Relaxed surfaces of Sc4Mg3Si2 (P2/m)

Miller indices refer to the conventional cell with roughly a = 6.9 Å, b = 3.9 Å, c = 7.5 Å, beta = 108.4°. A slab's termination, or an adsorbate's site, needn't be the most stable one. Unless it was free, the lattice is the bulk crystal's, which may come from another functional.

A (001) slab (6 Mg, 8 Sc and 4 Si atoms, net moment 1.3 μB), relaxed in r2SCAN with the first 7 atoms held:
18
Lattice="3.9087 0 0 0 6.9189 0 0 0 27.5377" pbc="T T F"
Mg 1.954 3.459 11.055
Si 1.954 0.806 11.901
Sc 0 5.78 12.328
Sc 0 2.274 13.003
Mg 1.954 4.168 14.535
Mg 1.954 0.361 14.66
Sc 0 2.254 16.192
Mg 1.954 6.488 7.459
Mg 1.954 2.775 7.636
Sc 0 4.676 9.055
Sc 0 1.136 9.8
Si 1.954 6.089 10.231
Sc 0 5.686 16.859
Si 1.954 3.742 17.288
Mg 1.954 1.051 18.169
Si 1.954 5.318 19.079
Sc 0 3.366 19.235
Sc 0 6.794 20.08

A (001) slab (6 Mg, 8 Sc and 4 Si atoms, net moment 1.5 μB), relaxed in r2SCAN:
18
Lattice="3.9087 0 0 0 6.9189 0 0 0 28.9447" pbc="T T F"
Mg 1.954 2.492 7.701
Sc 0 4.645 8.891
Sc 0 1.183 9.833
Si 1.954 6.141 9.974
Mg 1.954 3.502 10.911
Si 1.954 0.778 11.799
Sc 0 5.767 12.175
Sc 0 2.269 12.89
Mg 1.954 4.186 14.392
Mg 1.954 0.343 14.553
Sc 0 2.259 16.054
Sc 0 5.68 16.77
Si 1.954 3.75 17.145
Mg 1.954 1.027 18.034
Si 1.954 5.307 18.971
Sc 0 3.346 19.112
Sc 0 6.802 20.053
Mg 1.954 2.036 21.244

A (10-1) slab (12 Mg, 16 Sc and 8 Si atoms, net moment 5.4 μB), relaxed in r2SCAN:
36
Lattice="3.9087 0 0 0 16.8167 0 0 0 26.5598" pbc="T T F"
Mg 1.954 1.782 7.297
Mg 1.954 13.819 8.643
Mg 1.954 5.287 8.703
Sc 0 7.965 8.934
Sc 0 16.504 8.858
Sc 0 2.896 9.403
Sc 0 11.277 9.391
Si 1.954 9.589 10.032
Si 1.954 1.219 10.181
Si 1.954 7.339 10.722
Si 1.954 15.75 10.659
Sc 0 13.952 11.078
Sc 0 5.583 11.209
Mg 1.954 3.256 12
Mg 1.954 11.644 11.965
Sc 0 0.508 12.082
Sc 0 8.961 12.065
Mg 1.954 14.885 13.229
Mg 1.954 6.614 13.331
Sc 0 4.174 14.478
Sc 0 12.538 14.495
Mg 1.954 1.426 14.559
Mg 1.954 9.855 14.594
Sc 0 15.916 15.35
Sc 0 7.547 15.481
Si 1.954 14.16 15.837
Si 1.954 5.749 15.901
Si 1.954 3.463 16.379
Si 1.954 11.91 16.528
Sc 0 1.786 17.156
Sc 0 10.222 17.169
Sc 0 13.534 17.626
Sc 0 4.995 17.702
Mg 1.954 7.68 17.916
Mg 1.954 16.212 17.856
Mg 1.954 2.901 19.262

A (10-2) slab (18 Mg, 24 Sc and 12 Si atoms, net moment 7.6 μB), relaxed in r2SCAN:
54
Lattice="3.9087 0 0 0 26.9245 0 0 0 25.8239" pbc="T T F"
Mg 1.954 3.06 7.383
Sc 0 0.515 7.793
Sc 0 13.764 7.917
Mg 1.954 21.604 8.642
Sc 0 24.075 8.578
Mg 1.954 8.082 8.721
Sc 0 10.533 8.699
Si 1.954 25.848 8.871
Si 1.954 12.285 9.008
Si 1.954 1.163 9.643
Si 1.954 14.593 9.599
Sc 0 16.392 9.63
Sc 0 2.999 9.75
Mg 1.954 5.398 10.138
Mg 1.954 18.928 10.089
Mg 1.954 23.962 10.926
Sc 0 13.157 11.034
Sc 0 26.619 10.969
Mg 1.954 10.475 11.066
Sc 0 21.33 11.197
Sc 0 7.852 11.298
Mg 1.954 15.655 12.142
Mg 1.954 2.203 12.189
Sc 0 18.07 12.404
Sc 0 4.602 12.544
Si 1.954 19.898 12.642
Si 1.954 6.424 12.731
Si 1.954 22.196 13.093
Si 1.954 8.722 13.182
Sc 0 24.019 13.28
Sc 0 10.55 13.42
Mg 1.954 26.418 13.635
Mg 1.954 12.965 13.682
Sc 0 20.768 14.526
Sc 0 7.291 14.626
Sc 0 15.464 14.79
Mg 1.954 18.145 14.758
Sc 0 2.001 14.855
Mg 1.954 4.658 14.898
Mg 1.954 9.693 15.735
Mg 1.954 23.222 15.686
Sc 0 25.621 16.074
Si 1.954 0.533 16.181
Sc 0 12.228 16.194
Si 1.954 14.027 16.225
Si 1.954 16.335 16.816
Si 1.954 2.772 16.953
Sc 0 18.087 17.125
Mg 1.954 20.538 17.103
Sc 0 4.545 17.246
Mg 1.954 7.016 17.182
Sc 0 14.856 17.907
Sc 0 1.181 18.031
Mg 1.954 25.56 18.441

A (100) slab (6 Mg, 8 Sc and 4 Si atoms, net moment 2.5 μB), relaxed in r2SCAN with the first 7 atoms held:
18
Lattice="3.9087 0 0 0 7.4774 0 0 0 27.5113" pbc="T T F"
Sc 0 1.571 11.4
Si 1.954 6.933 11.763
Mg 1.954 4.177 12.222
Sc 0 6.359 13.506
Mg 1.954 1.106 14.006
Sc 0 3.331 14.506
Mg 1.954 5.513 15.789
Mg 1.954 5.933 7.609
Sc 0 0.987 7.919
Mg 1.954 3.265 9.285
Si 1.954 0.51 9.657
Sc 0 5.872 10.1
Si 1.954 2.749 16.235
Sc 0 0.682 16.67
Sc 0 3.865 17.836
Si 1.954 1.88 18.429
Mg 1.954 6.409 18.714
Sc 0 1.004 19.937
